Relaxed structures from a DFT study of CH3CH2CH2 adsorbed on Ni(111)

They can include metastable forms and reference structures, such as a clean host or a free molecule. Learned potentials proposed many of the starting structures, and made any amorphous part.

A slab (C3H7Ni64, net moment 39.1 μB), relaxed in rev-vdW-DF2 with the first 32 atoms held:
74
Lattice="9.8909 0 0 -4.9455 8.5658 0 0 0 25" pbc="T T F"
Ni 0 0 6
Ni 2.473 0 6
Ni 4.946 0 6
Ni 7.418 0 6
Ni -1.236 2.141 6
Ni 1.236 2.141 6
Ni 3.709 2.141 6
Ni 6.182 2.141 6
Ni -2.473 4.283 6
Ni 0 4.283 6
Ni 2.473 4.283 6
Ni 4.946 4.283 6
Ni -3.709 6.424 6
Ni -1.236 6.424 6
Ni 1.236 6.424 6
Ni 3.709 6.424 6
Ni 0 1.428 8.019
Ni 2.473 1.428 8.019
Ni 4.946 1.428 8.019
Ni 7.418 1.428 8.019
Ni -1.236 3.569 8.019
Ni 1.236 3.569 8.019
Ni 3.709 3.569 8.019
Ni 6.182 3.569 8.019
Ni -2.473 5.71 8.019
Ni 0 5.71 8.019
Ni 2.473 5.71 8.019
Ni 4.946 5.71 8.019
Ni -3.709 7.852 8.019
Ni -1.236 7.852 8.019
Ni 1.236 7.852 8.019
Ni 3.709 7.852 8.019
Ni 1.243 0.71 10.022
Ni 3.712 0.712 10.026
Ni 6.182 0.711 10.022
Ni 8.657 0.71 10.023
Ni 0.004 2.853 10.03
Ni 2.48 2.852 10.023
Ni 4.949 2.87 10.048
Ni 7.419 2.851 10.022
Ni -1.232 4.998 10.022
Ni 1.241 4.997 10.023
Ni 6.182 4.997 10.041
Ni -2.483 7.128 10.046
Ni 0.003 7.139 10.023
Ni 2.49 7.128 10.047
Ni 3.716 5.001 10.053
Ni 4.945 7.129 10.054
Ni 0.01 0.039 12.006
Ni 2.482 0.005 12.024
Ni 7.414 0.015 12.01
Ni -1.23 2.14 12.028
Ni 1.242 2.139 12.028
Ni 3.709 2.132 12.025
Ni 6.191 2.131 12.021
Ni -2.429 4.258 12.001
Ni 0.005 4.279 12.028
Ni 2.444 4.255 12.006
Ni -1.222 6.422 12.02
Ni 1.222 6.42 12.012
Ni 0.002 8.565 12.025
Ni 4.95 4.266 12.092
Ni -3.691 6.43 12.091
Ni 3.705 6.426 12.136
C 5.064 5.649 13.666
H 3.088 6.739 13.833
H 5.158 4.563 13.964
H 6.06 6.085 13.971
C 3.948 6.324 14.476
H 4.929 8.25 14.694
H 3.426 5.563 15.078
C 4.436 7.492 15.326
H 3.601 7.979 15.849
H 5.166 7.146 16.075

A slab (C3H7Ni64, net moment 39.1 μB), relaxed in rev-vdW-DF2 with the first 32 atoms held:
74
Lattice="9.8909 0 0 -4.9455 8.5658 0 0 0 25" pbc="T T F"
Ni 0 0 6
Ni 2.473 0 6
Ni 4.946 0 6
Ni 7.418 0 6
Ni -1.236 2.141 6
Ni 1.236 2.141 6
Ni 3.709 2.141 6
Ni 6.182 2.141 6
Ni -2.473 4.283 6
Ni 0 4.283 6
Ni 2.473 4.283 6
Ni 4.946 4.283 6
Ni -3.709 6.424 6
Ni -1.236 6.424 6
Ni 1.236 6.424 6
Ni 3.709 6.424 6
Ni 0 1.428 8.019
Ni 2.473 1.428 8.019
Ni 4.946 1.428 8.019
Ni 7.418 1.428 8.019
Ni -1.236 3.569 8.019
Ni 1.236 3.569 8.019
Ni 3.709 3.569 8.019
Ni 6.182 3.569 8.019
Ni -2.473 5.71 8.019
Ni 0 5.71 8.019
Ni 2.473 5.71 8.019
Ni 4.946 5.71 8.019
Ni -3.709 7.852 8.019
Ni -1.236 7.852 8.019
Ni 1.236 7.852 8.019
Ni 3.709 7.852 8.019
Ni 1.238 0.709 10.022
Ni 3.71 0.709 10.022
Ni 6.19 0.709 10.023
Ni 8.661 0.71 10.023
Ni 0.005 2.871 10.048
Ni 2.476 2.852 10.023
Ni 4.95 2.853 10.03
Ni 7.425 2.853 10.023
Ni 3.714 4.997 10.023
Ni 6.186 4.998 10.023
Ni -2.456 7.127 10.047
Ni 0.005 7.13 10.039
Ni 2.465 7.126 10.045
Ni 4.95 7.136 10.026
Ni -1.225 4.994 10.053
Ni 1.234 4.993 10.055
Ni 2.472 0.004 12.021
Ni 4.951 0.039 12
Ni 7.43 0.004 12.02
Ni 1.254 2.123 12.01
Ni 3.717 2.138 12.028
Ni 6.187 2.138 12.027
Ni 8.649 2.124 12.011
Ni 2.52 4.262 12.008
Ni 4.952 4.28 12.028
Ni 7.384 4.264 12.006
Ni 3.724 6.421 12.023
Ni 6.179 6.422 12.025
Ni -4.94 8.561 12.025
Ni 0.005 4.27 12.14
Ni -1.243 6.428 12.089
Ni 1.257 6.428 12.09
C 0.012 5.842 13.666
H -0.026 3.582 13.826
H -0.879 6.468 13.964
H 0.889 6.486 13.97
C 0.036 4.535 14.47
H 2.194 4.426 14.705
H -0.889 4.459 15.064
C 1.286 4.375 15.33
H 1.289 3.407 15.85
H 1.344 5.178 16.081

A slab (C3H7Ni64, net moment 39.2 μB), relaxed in rev-vdW-DF2 with the first 32 atoms held:
74
Lattice="9.8909 0 0 -4.9455 8.5658 0 0 0 25" pbc="T T F"
Ni 0 0 6
Ni 2.473 0 6
Ni 4.946 0 6
Ni 7.418 0 6
Ni -1.236 2.141 6
Ni 1.236 2.141 6
Ni 3.709 2.141 6
Ni 6.182 2.141 6
Ni -2.473 4.283 6
Ni 0 4.283 6
Ni 2.473 4.283 6
Ni 4.946 4.283 6
Ni -3.709 6.424 6
Ni -1.236 6.424 6
Ni 1.236 6.424 6
Ni 3.709 6.424 6
Ni 0 1.428 8.019
Ni 2.473 1.428 8.019
Ni 4.946 1.428 8.019
Ni 7.418 1.428 8.019
Ni -1.236 3.569 8.019
Ni 1.236 3.569 8.019
Ni 3.709 3.569 8.019
Ni 6.182 3.569 8.019
Ni -2.473 5.71 8.019
Ni 0 5.71 8.019
Ni 2.473 5.71 8.019
Ni 4.946 5.71 8.019
Ni -3.709 7.852 8.019
Ni -1.236 7.852 8.019
Ni 1.236 7.852 8.019
Ni 3.709 7.852 8.019
Ni 1.24 0.711 10.024
Ni 3.713 0.712 10.031
Ni 6.188 0.711 10.024
Ni 8.659 0.729 10.044
Ni 0.003 2.855 10.039
Ni 2.478 2.856 10.027
Ni 4.948 2.856 10.027
Ni 7.425 2.855 10.038
Ni -1.232 4.991 10.039
Ni 3.713 4.997 10.028
Ni -2.472 7.134 10.025
Ni 0.007 7.134 10.025
Ni 2.478 7.137 10.027
Ni 4.948 7.137 10.027
Ni 1.227 4.987 10.052
Ni 6.198 4.988 10.052
Ni 0.006 0.001 12.019
Ni 7.423 0.001 12.019
Ni 1.272 2.119 12.011
Ni 3.714 2.138 12.031
Ni 6.157 2.121 12.011
Ni 2.493 4.282 12.028
Ni 4.935 4.284 12.027
Ni -3.712 6.433 12.025
Ni 1.247 6.432 12.025
Ni 3.713 6.429 12.029
Ni -1.232 6.458 12.002
Ni -2.468 8.564 12.028
Ni 0.007 8.563 12.028
Ni -1.231 2.16 12.087
Ni 0.034 4.276 12.085
Ni 7.394 4.278 12.083
C -1.233 3.529 13.645
H -2.119 4.221 13.867
H -0.344 4.213 13.873
H -0.363 1.826 14.689
H 7.76 1.838 14.684
C -1.244 2.484 14.783
C -1.244 3.162 16.158
H -2.131 3.802 16.28
H -0.35 3.791 16.287
H -1.251 2.411 16.961

A slab (C3H7Ni64, net moment 39.1 μB), relaxed in rev-vdW-DF2 with the first 32 atoms held:
74
Lattice="9.8909 0 0 -4.9455 8.5658 0 0 0 25" pbc="T T F"
Ni 0 0 6
Ni 2.473 0 6
Ni 4.946 0 6
Ni 7.418 0 6
Ni -1.236 2.141 6
Ni 1.236 2.141 6
Ni 3.709 2.141 6
Ni 6.182 2.141 6
Ni -2.473 4.283 6
Ni 0 4.283 6
Ni 2.473 4.283 6
Ni 4.946 4.283 6
Ni -3.709 6.424 6
Ni -1.236 6.424 6
Ni 1.236 6.424 6
Ni 3.709 6.424 6
Ni 0 1.428 8.019
Ni 2.473 1.428 8.019
Ni 4.946 1.428 8.019
Ni 7.418 1.428 8.019
Ni -1.236 3.569 8.019
Ni 1.236 3.569 8.019
Ni 3.709 3.569 8.019
Ni 6.182 3.569 8.019
Ni -2.473 5.71 8.019
Ni 0 5.71 8.019
Ni 2.473 5.71 8.019
Ni 4.946 5.71 8.019
Ni -3.709 7.852 8.019
Ni -1.236 7.852 8.019
Ni 1.236 7.852 8.019
Ni 3.709 7.852 8.019
Ni 6.187 0.714 10.022
Ni 8.66 0.715 10.023
Ni 0.017 2.844 10.047
Ni 2.478 2.847 10.039
Ni 4.938 2.843 10.045
Ni 7.423 2.853 10.026
Ni -1.234 4.992 10.022
Ni 1.237 4.992 10.022
Ni 3.717 4.992 10.023
Ni 6.189 4.992 10.023
Ni 0.003 7.135 10.022
Ni 2.478 7.136 10.029
Ni 4.953 7.135 10.023
Ni -2.467 7.153 10.048
Ni 1.248 0.71 10.053
Ni 3.707 0.709 10.055
Ni 6.198 2.138 12.023
Ni 8.652 2.138 12.025
Ni -2.467 4.278 12.025
Ni 0 4.286 12.021
Ni 2.479 4.321 12
Ni 4.957 4.286 12.019
Ni -1.217 6.405 12.009
Ni 1.245 6.42 12.027
Ni 3.715 6.42 12.027
Ni 6.177 6.407 12.011
Ni 0.049 8.545 12.007
Ni 4.912 8.547 12.006
Ni 2.48 8.562 12.028
Ni 1.231 2.144 12.089
Ni 3.731 2.145 12.088
Ni -2.467 8.552 12.139
C 2.493 1.552 13.666
H -2.496 7.858 13.821
H 1.598 2.171 13.967
H 3.367 2.2 13.97
C 2.53 0.244 14.467
H 4.691 0.127 14.657
H 1.616 0.167 15.078
C 3.795 0.075 15.3
H -1.139 7.67 15.814
H 3.871 0.874 16.054

A slab (C3H7Ni64, net moment 39.1 μB), relaxed in rev-vdW-DF2 with the first 32 atoms held:
74
Lattice="9.8909 0 0 -4.9455 8.5658 0 0 0 25" pbc="T T F"
Ni 0 0 6
Ni 2.473 0 6
Ni 4.946 0 6
Ni 7.418 0 6
Ni -1.236 2.141 6
Ni 1.236 2.141 6
Ni 3.709 2.141 6
Ni 6.182 2.141 6
Ni -2.473 4.283 6
Ni 0 4.283 6
Ni 2.473 4.283 6
Ni 4.946 4.283 6
Ni -3.709 6.424 6
Ni -1.236 6.424 6
Ni 1.236 6.424 6
Ni 3.709 6.424 6
Ni 0 1.428 8.019
Ni 2.473 1.428 8.019
Ni 4.946 1.428 8.019
Ni 7.418 1.428 8.019
Ni -1.236 3.569 8.019
Ni 1.236 3.569 8.019
Ni 3.709 3.569 8.019
Ni 6.182 3.569 8.019
Ni -2.473 5.71 8.019
Ni 0 5.71 8.019
Ni 2.473 5.71 8.019
Ni 4.946 5.71 8.019
Ni -3.709 7.852 8.019
Ni -1.236 7.852 8.019
Ni 1.236 7.852 8.019
Ni 3.709 7.852 8.019
Ni 1.243 0.711 10.023
Ni 3.714 0.729 10.048
Ni 6.185 0.711 10.023
Ni 8.66 0.711 10.03
Ni 0.005 2.856 10.023
Ni 7.424 2.856 10.022
Ni -1.231 4.995 10.026
Ni 1.254 4.985 10.047
Ni 3.714 4.989 10.039
Ni 6.174 4.985 10.045
Ni -2.466 7.134 10.023
Ni 0.002 7.133 10.022
Ni 2.474 7.134 10.022
Ni 4.954 7.134 10.023
Ni 2.485 2.852 10.053
Ni 4.943 2.851 10.055
Ni -1.229 2.138 12.028
Ni 1.203 2.123 12.007
Ni 6.231 2.121 12.007
Ni -2.457 4.279 12.023
Ni -0.002 4.28 12.025
Ni -3.697 6.428 12.019
Ni -1.23 6.42 12.025
Ni 1.237 6.428 12.021
Ni 3.715 6.463 12
Ni -2.478 8.548 12.011
Ni 0.019 8.547 12.009
Ni -4.94 8.562 12.027
Ni 2.481 8.562 12.028
Ni 3.715 2.128 12.139
Ni 2.467 4.286 12.089
Ni 4.968 4.287 12.088
C 3.728 3.696 13.666
H 3.69 1.437 13.825
H 2.834 4.317 13.966
H 4.602 4.344 13.97
C 3.763 2.389 14.469
H 5.924 2.28 14.671
H 2.846 2.311 15.075
C 5.025 2.227 15.31
H 5.036 1.257 15.827
H 5.094 3.028 16.062
